Relaxed structures from a DFT study of interstitial Al at the 30° Shockley partial in Si (Fd-3m)

They can include metastable forms and reference structures, such as a clean host or a free molecule. Learned potentials proposed many of the starting structures, and made any amorphous part.

The defect in the dipole's cell (AlSi576, charge +1), relaxed in r2SCAN:
577
Lattice="20.5541 -18.8822 0.9265 19.5229 18.8822 -0.7957 0 0 15.3992" pbc="T T T"
Si 11.993 9.026 -0.318
Si 27.567 9.823 -0.266
Si 16.499 5.888 -0.152
Si 25.381 6.671 -0.179
Si 25.363 9.02 -0.186
Si 14.233 9.806 -0.201
Si 14.264 12.173 -0.177
Si 16.549 3.532 -0.087
Si 23.223 3.531 -0.076
Si 23.171 5.883 -0.128
Si 18.725 6.667 -0.124
Si 18.708 9.023 -0.138
Si 20.931 9.805 -0.135
Si 20.941 12.162 -0.104
Si 16.505 12.949 -0.112
Si 23.16 12.948 -0.131
Si 23.195 15.304 -0.064
Si 21.016 2.741 -0.05
Si 16.568 15.308 -0.034
Si 18.808 16.106 -0.014
Si 12.379 -0.411 0.14
Si 18.911 -0.398 0.079
Si 14.55 0.389 0.067
Si 21.116 0.387 0.057
Si 12.422 -2.779 0.266
Si 25.745 -2.75 0.252
Si 28.079 -6.67 0.402
Si 10.288 -6.035 0.436
Si 10.284 -3.727 0.437
Si 30.321 -5.873 0.51
Si 30.319 -3.48 0.453
Si 8.049 -6.727 0.555
Si 5.878 -2.774 0.672
Si 32.599 -2.736 0.832
Si 5.953 -0.393 0.85
Si 3.789 0.409 0.943
Si 39.559 -0.409 1.072
Si 37.371 0.402 1.129
Si 4.066 2.764 1.164
Si 6.334 3.529 1.244
Si 32.877 -0.373 1.338
Si 6.377 5.894 1.319
Si 33.121 3.61 1.441
Si 33.136 5.95 1.481
Si 8.626 6.646 1.518
Si 28.701 6.714 1.605
Si 28.689 9.054 1.629
Si 10.878 9.833 1.582
Si 9.185 -0.625 1.718
Si 10.949 2.693 1.68
Si 30.916 2.864 1.651
Si 13.136 5.878 1.68
Si 26.505 5.894 1.732
Si 15.358 9.028 1.738
Si 24.254 9.799 1.749
Si 24.347 2.745 1.847
Si 13.173 3.515 1.761
Si 26.546 3.54 1.781
Si 19.842 5.881 1.809
Si 15.367 6.667 1.758
Si 22.058 6.664 1.798
Si 22.038 9.017 1.787
Si 17.591 9.807 1.784
Si 24.255 12.148 1.775
Si 17.611 12.166 1.816
Si 19.839 12.952 1.831
Si 28.85 -0.389 1.919
Si 24.47 0.392 1.938
Si 17.678 2.744 1.861
Si 19.895 3.526 1.865
Si 19.891 15.309 1.905
Si 22.116 16.106 1.885
Si 15.595 -0.4 2.04
Si 22.267 -0.402 1.974
Si 11.245 0.367 2.037
Si 17.8 0.392 2.002
Si 17.969 -16.111 2.1
Si 20.195 -15.317 2.081
Si 20.174 -3.536 2.111
Si 15.724 -2.754 2.127
Si 22.391 -2.754 2.117
Si 20.242 -12.96 2.152
Si 15.825 -12.155 2.206
Si 22.472 -12.178 2.168
Si 15.822 -9.807 2.23
Si 22.486 -9.818 2.197
Si 18.038 -9.025 2.193
Si 24.719 -9.041 2.244
Si 18.014 -6.673 2.179
Si 24.706 -6.679 2.222
Si 13.57 -5.906 2.243
Si 20.231 -5.89 2.169
Si 13.526 -3.553 2.192
Si 26.897 -3.531 2.214
Si 11.388 -9.065 2.348
Si 26.938 -5.894 2.3
Si 9.169 -2.885 2.328
Si 29.124 -2.713 2.302
Si 30.908 0.607 2.295
Si 29.2 -9.853 2.402
Si 11.375 -6.727 2.371
Si 31.456 -6.669 2.472
Si 6.942 -5.957 2.499
Si 6.961 -3.618 2.547
Si 33.702 -5.907 2.663
Si 7.256 0.365 2.699
Si 33.768 -3.54 2.758
Si 36.03 -2.772 2.826
Si 2.721 -0.407 2.862
Si 0.532 0.4 2.917
Si 36.309 -0.42 3.048
Si 34.164 0.421 3.198
Si 7.478 2.705 3.152
Si 34.213 2.794 3.326
Si 32.029 6.718 3.425
Si 9.748 3.432 3.537
Si 29.794 3.712 3.538
Si 9.753 5.824 3.478
Si 29.791 6.023 3.539
Si 11.994 9.026 3.535
Si 11.988 6.646 3.579
Si 27.582 9.81 3.581
Si 14.316 2.736 3.728
Si 27.656 2.767 3.705
Si 16.494 5.884 3.7
Si 23.181 5.882 3.719
Si 18.72 6.665 3.726
Si 25.392 6.673 3.666
Si 18.707 9.022 3.711
Si 25.369 9.023 3.661
Si 14.231 9.813 3.651
Si 20.931 9.807 3.715
Si 14.256 12.183 3.678
Si 20.947 12.164 3.744
Si 16.499 12.953 3.743
Si 23.168 12.951 3.716
Si 27.707 0.4 3.823
Si 21.024 2.742 3.798
Si 16.542 3.526 3.766
Si 23.232 3.529 3.771
Si 16.558 15.312 3.827
Si 23.216 15.308 3.782
Si 18.796 16.106 3.845
Si 18.953 -0.396 3.917
Si 25.531 -0.401 3.902
Si 14.437 0.386 3.948
Si 21.157 0.389 3.896
Si 21.279 -16.114 3.999
Si 23.521 -15.321 4.023
Si 19.054 -2.749 4.026
Si 12.225 -0.429 4.047
Si 16.898 -15.302 4.05
Si 23.577 -12.962 4.097
Si 16.924 -12.948 4.114
Si 19.143 -12.167 4.087
Si 19.147 -9.811 4.115
Si 21.371 -9.031 4.119
Si 21.349 -6.675 4.103
Si 16.902 -5.891 4.105
Si 23.575 -5.898 4.131
Si 16.847 -3.539 4.052
Si 23.523 -3.542 4.062
Si 12.415 -2.775 4.123
Si 25.743 -2.748 4.102
Si 25.819 -12.188 4.162
Si 12.509 -9.832 4.244
Si 25.843 -9.82 4.183
Si 14.714 -9.028 4.165
Si 14.692 -6.679 4.156
Si 28.084 -9.042 4.299
Si 28.092 -6.662 4.252
Si 10.245 -5.915 4.292
Si 10.225 -3.554 4.3
Si 30.35 -3.457 4.289
Si 8.046 -6.726 4.406
Si 30.331 -5.845 4.351
Si 5.919 -2.793 4.514
Si 6.132 -0.431 4.638
Si 32.633 -2.733 4.665
Si 3.924 0.391 4.749
Si 30.939 0.617 4.754
Si 39.503 -0.409 4.963
Si 37.314 0.399 5.031
Si 4.084 2.755 5.004
Si 32.988 -0.405 5.051
Si 6.347 3.519 5.078
Si 6.385 5.887 5.161
Si 33.133 3.626 5.266
Si 33.142 5.961 5.329
Si 30.934 2.874 5.375
Si 8.631 6.645 5.364
Si 10.875 9.84 5.431
Si 10.922 2.68 5.545
Si 13.127 5.868 5.534
Si 28.695 6.724 5.499
Si 28.688 9.06 5.501
Si 13.158 3.5 5.616
Si 26.54 3.546 5.629
Si 26.5 5.899 5.588
Si 15.36 6.661 5.609
Si 22.061 6.664 5.643
Si 15.356 9.025 5.586
Si 22.038 9.016 5.634
Si 17.59 9.804 5.633
Si 24.253 9.797 5.596
Si 24.251 12.145 5.629
Si 28.984 -0.364 5.686
Si 17.682 2.745 5.707
Si 24.343 2.745 5.704
Si 19.898 3.528 5.711
Si 19.844 5.882 5.656
Si 17.613 12.163 5.662
Si 19.843 12.951 5.678
Si 19.899 15.308 5.749
Si 22.126 16.107 5.727
Si 15.63 -0.401 5.845
Si 22.247 -0.402 5.849
Si 17.825 0.393 5.822
Si 24.444 0.392 5.822
Si 20.189 -15.316 5.939
Si 17.962 -16.113 5.961
Si 20.238 -12.958 6.006
Si 22.468 -12.173 6.022
Si 22.487 -9.813 6.048
Si 18.04 -9.023 6.045
Si 18.013 -6.671 6.033
Si 20.23 -5.89 6.021
Si 13.533 -3.556 6.04
Si 20.173 -3.536 5.963
Si 15.729 -2.754 5.968
Si 22.389 -2.754 5.968
Si 11.089 0.348 5.987
Si 15.83 -12.149 6.053
Si 15.824 -9.802 6.081
Si 24.721 -9.034 6.095
Si 24.713 -6.671 6.07
Si 13.576 -5.908 6.085
Si 26.948 -5.881 6.145
Si 26.916 -3.514 6.06
Si 29.153 -2.694 6.132
Si 11.388 -9.067 6.173
Si 11.379 -6.73 6.172
Si 29.201 -9.854 6.251
Si 31.447 -6.659 6.319
Si 9.144 -2.874 6.306
Si 6.937 -5.96 6.354
Si 6.944 -3.623 6.425
Si 33.692 -5.901 6.522
Si 33.738 -3.533 6.606
Si 35.999 -2.766 6.682
Si 2.779 -0.406 6.662
Si 0.586 0.399 6.731
Si 7.092 0.393 6.652
Si 36.164 -0.403 6.938
Si 9.142 -0.622 6.961
Si 7.449 2.723 7.022
Si 33.963 0.424 7.052
Si 34.164 2.786 7.17
Si 9.745 5.83 7.331
Si 32.03 6.724 7.274
Si 9.732 3.441 7.393
Si 29.842 3.563 7.369
Si 29.828 5.919 7.381
Si 11.984 6.648 7.429
Si 11.992 9.029 7.382
Si 27.567 9.825 7.432
Si 27.658 2.769 7.547
Si 16.499 5.888 7.548
Si 25.38 6.674 7.515
Si 25.362 9.022 7.511
Si 14.232 9.809 7.499
Si 14.26 12.178 7.522
Si 27.837 0.421 7.615
Si 14.33 2.736 7.574
Si 21.016 2.741 7.648
Si 16.549 3.532 7.613
Si 23.223 3.531 7.62
Si 23.171 5.883 7.57
Si 18.725 6.667 7.575
Si 18.708 9.023 7.561
Si 20.931 9.805 7.565
Si 20.941 12.161 7.596
Si 23.16 12.948 7.568
Si 16.502 12.952 7.587
Si 23.196 15.304 7.637
Si 25.628 -0.397 7.723
Si 16.561 15.311 7.664
Si 18.803 16.106 7.688
Si 21.292 -16.115 7.843
Si 12.379 -0.411 7.839
Si 18.912 -0.398 7.777
Si 14.55 0.389 7.766
Si 21.117 0.388 7.753
Si 16.866 -15.314 7.902
Si 23.532 -15.323 7.864
Si 23.582 -12.964 7.941
Si 19.134 -12.172 7.938
Si 16.839 -3.536 7.903
Si 23.529 -3.536 7.909
Si 19.046 -2.75 7.876
Si 25.755 -2.746 7.946
Si 16.912 -12.956 7.965
Si 25.825 -12.194 8.006
Si 19.146 -9.815 7.965
Si 25.844 -9.825 8.03
Si 14.708 -9.03 8.016
Si 21.37 -9.031 7.969
Si 14.682 -6.681 8.009
Si 21.353 -6.674 7.952
Si 16.893 -5.89 7.957
Si 23.58 -5.894 7.979
Si 12.422 -2.779 7.965
Si 12.494 -9.813 8.096
Si 28.083 -9.042 8.148
Si 28.086 -6.661 8.101
Si 10.289 -6.036 8.135
Si 10.284 -3.727 8.136
Si 30.327 -3.447 8.143
Si 30.322 -5.839 8.204
Si 8.049 -6.726 8.254
Si 5.879 -2.775 8.372
Si 32.597 -2.722 8.527
Si 5.954 -0.394 8.55
Si 3.791 0.409 8.643
Si 39.548 -0.409 8.776
Si 37.355 0.399 8.831
Si 4.066 2.764 8.864
Si 6.334 3.529 8.944
Si 32.828 -0.383 8.976
Si 6.377 5.894 9.019
Si 33.118 3.615 9.132
Si 33.136 5.954 9.179
Si 8.626 6.647 9.218
Si 30.905 2.895 9.333
Si 28.698 6.723 9.305
Si 28.688 9.06 9.33
Si 10.875 9.838 9.279
Si 9.186 -0.625 9.417
Si 10.949 2.693 9.38
Si 13.136 5.878 9.379
Si 26.501 5.906 9.429
Si 15.358 9.029 9.436
Si 24.254 9.799 9.448
Si 24.344 2.747 9.545
Si 13.173 3.515 9.461
Si 26.538 3.556 9.47
Si 19.842 5.881 9.508
Si 15.367 6.667 9.457
Si 22.059 6.664 9.497
Si 22.039 9.016 9.486
Si 17.59 9.807 9.483
Si 24.255 12.147 9.475
Si 17.609 12.166 9.513
Si 19.839 12.951 9.53
Si 28.827 -0.377 9.617
Si 24.469 0.393 9.627
Si 17.678 2.744 9.56
Si 19.895 3.526 9.564
Si 19.889 15.308 9.604
Si 22.115 16.105 9.585
Si 15.596 -0.4 9.74
Si 22.265 -0.401 9.671
Si 11.246 0.367 9.736
Si 17.8 0.392 9.7
Si 17.966 -16.114 9.799
Si 20.193 -15.319 9.781
Si 20.173 -3.535 9.809
Si 15.724 -2.753 9.827
Si 22.39 -2.753 9.811
Si 20.241 -12.961 9.852
Si 15.825 -12.154 9.905
Si 22.471 -12.178 9.868
Si 15.823 -9.805 9.93
Si 22.486 -9.819 9.896
Si 18.039 -9.024 9.892
Si 24.719 -9.041 9.943
Si 18.015 -6.672 9.879
Si 24.706 -6.678 9.92
Si 13.57 -5.904 9.943
Si 20.232 -5.889 9.868
Si 13.526 -3.552 9.892
Si 26.897 -3.528 9.913
Si 30.889 0.628 9.887
Si 11.388 -9.063 10.049
Si 26.938 -5.891 9.998
Si 9.17 -2.885 10.028
Si 29.119 -2.702 9.995
Si 29.2 -9.853 10.101
Si 11.376 -6.725 10.072
Si 31.449 -6.661 10.163
Si 6.944 -5.958 10.2
Si 6.963 -3.619 10.247
Si 33.697 -5.908 10.365
Si 33.743 -3.541 10.435
Si 7.258 0.364 10.398
Si 36.011 -2.776 10.523
Si 2.72 -0.408 10.561
Si 0.532 0.399 10.614
Si 36.276 -0.421 10.753
Si 34.11 0.395 10.832
Si 7.478 2.705 10.852
Si 34.198 2.773 11.011
Si 32.03 6.718 11.124
Si 9.748 3.432 11.236
Si 29.789 3.724 11.23
Si 9.753 5.823 11.177
Si 29.788 6.032 11.239
Si 11.993 9.026 11.231
Si 11.988 6.646 11.277
Si 14.231 9.81 11.35
Si 27.582 9.809 11.285
Si 14.317 2.736 11.427
Si 27.643 2.798 11.397
Si 16.494 5.883 11.399
Si 23.181 5.883 11.419
Si 18.72 6.665 11.425
Si 25.391 6.676 11.366
Si 18.707 9.022 11.41
Si 25.368 9.025 11.362
Si 20.931 9.806 11.414
Si 14.255 12.18 11.375
Si 20.947 12.163 11.443
Si 16.498 12.95 11.442
Si 23.169 12.949 11.416
Si 27.666 0.439 11.479
Si 21.024 2.742 11.497
Si 16.542 3.526 11.465
Si 23.231 3.53 11.47
Si 16.55 15.308 11.52
Si 23.217 15.307 11.481
Si 18.79 16.105 11.542
Si 18.952 -0.396 11.616
Si 25.51 -0.399 11.602
Si 14.438 0.386 11.647
Si 21.156 0.39 11.593
Si 21.278 -16.115 11.698
Si 16.886 -15.312 11.746
Si 23.52 -15.322 11.723
Si 19.054 -2.749 11.724
Si 12.225 -0.429 11.746
Si 16.918 -12.956 11.812
Si 23.576 -12.962 11.796
Si 19.138 -12.171 11.786
Si 19.144 -9.814 11.814
Si 21.369 -9.033 11.818
Si 21.347 -6.677 11.802
Si 16.902 -5.891 11.805
Si 23.573 -5.898 11.829
Si 16.847 -3.539 11.751
Si 23.514 -3.542 11.76
Si 12.415 -2.775 11.823
Si 25.732 -2.744 11.793
Si 25.818 -12.189 11.861
Si 12.51 -9.832 11.945
Si 25.842 -9.821 11.882
Si 14.714 -9.027 11.864
Si 14.692 -6.679 11.856
Si 28.088 -6.663 11.949
Si 28.082 -9.043 11.998
Si 10.245 -5.915 11.993
Si 10.225 -3.554 12
Si 30.335 -3.46 11.984
Si 8.046 -6.726 12.108
Si 30.327 -5.85 12.052
Si 5.92 -2.793 12.214
Si 6.133 -0.431 12.337
Si 30.904 0.634 12.332
Si 32.619 -2.753 12.369
Si 3.926 0.391 12.446
Si 39.501 -0.41 12.657
Si 37.311 0.4 12.72
Si 4.085 2.755 12.703
Si 32.954 -0.413 12.754
Si 6.347 3.518 12.777
Si 6.385 5.887 12.86
Si 33.132 3.608 12.957
Si 33.139 5.949 13.027
Si 30.925 2.868 13.064
Si 8.631 6.643 13.063
Si 10.875 9.834 13.128
Si 10.922 2.68 13.245
Si 13.127 5.868 13.233
Si 28.697 6.719 13.205
Si 28.689 9.057 13.205
Si 13.158 3.5 13.315
Si 26.535 3.552 13.332
Si 26.498 5.903 13.29
Si 15.36 6.66 13.308
Si 22.061 6.663 13.344
Si 15.356 9.023 13.285
Si 22.038 9.016 13.335
Si 17.59 9.803 13.333
Si 24.253 9.797 13.298
Si 24.251 12.145 13.329
Si 28.932 -0.352 13.355
Si 17.683 2.745 13.407
Si 24.339 2.747 13.405
Si 19.898 3.528 13.412
Si 19.844 5.881 13.356
Si 17.614 12.162 13.361
Si 19.843 12.95 13.376
Si 19.898 15.307 13.445
Si 22.125 16.107 13.424
Si 15.63 -0.401 13.545
Si 22.24 -0.403 13.55
Si 17.826 0.393 13.522
Si 24.434 0.394 13.525
Si 20.187 -15.317 13.637
Si 17.959 -16.113 13.656
Si 20.237 -12.959 13.704
Si 22.467 -12.174 13.721
Si 22.485 -9.814 13.747
Si 18.038 -9.026 13.744
Si 18.012 -6.673 13.733
Si 20.229 -5.892 13.721
Si 13.533 -3.556 13.74
Si 20.17 -3.537 13.663
Si 15.73 -2.754 13.668
Si 22.386 -2.755 13.668
Si 11.089 0.348 13.687
Si 15.826 -12.156 13.751
Si 15.822 -9.806 13.78
Si 24.72 -9.036 13.794
Si 24.71 -6.672 13.77
Si 13.575 -5.908 13.785
Si 26.946 -5.885 13.844
Si 26.885 -3.517 13.754
Si 29.134 -2.714 13.832
Si 29.2 -9.856 13.949
Si 11.388 -9.068 13.874
Si 11.379 -6.731 13.872
Si 31.447 -6.666 14.017
Si 9.144 -2.874 14.006
Si 6.937 -5.96 14.054
Si 6.944 -3.623 14.125
Si 33.694 -5.911 14.224
Si 33.74 -3.543 14.305
Si 36.002 -2.773 14.384
Si 2.78 -0.406 14.358
Si 0.588 0.399 14.424
Si 7.091 0.394 14.351
Si 36.187 -0.413 14.634
Si 9.141 -0.622 14.661
Si 7.449 2.723 14.722
Al 31.119 -0.756 14.805
Si 33.99 0.423 14.764
Si 34.164 2.79 14.873
Si 9.745 5.829 15.031
Si 32.03 6.715 14.973
Si 9.732 3.441 15.092
Si 29.85 3.533 15.079
Si 29.833 5.899 15.084
Si 11.984 6.647 15.128
Si 27.656 2.764 15.246
Si 27.819 0.415 15.326
Si 14.33 2.736 15.273
Si 25.611 -0.403 15.426
Si 21.292 -16.115 15.541
Si 16.869 -15.314 15.601
Si 23.532 -15.324 15.563
Si 23.581 -12.965 15.639
Si 19.134 -12.173 15.637
Si 16.838 -3.538 15.603
Si 23.521 -3.54 15.611
Si 19.046 -2.751 15.577
Si 16.911 -12.957 15.664
Si 25.823 -12.196 15.705
Si 19.145 -9.816 15.664
Si 25.842 -9.828 15.729
Si 14.707 -9.033 15.715
Si 21.369 -9.033 15.669
Si 14.681 -6.683 15.708
Si 21.351 -6.676 15.651
Si 16.892 -5.892 15.656
Si 23.578 -5.896 15.679
Si 12.493 -9.82 15.795
Si 28.08 -9.049 15.846
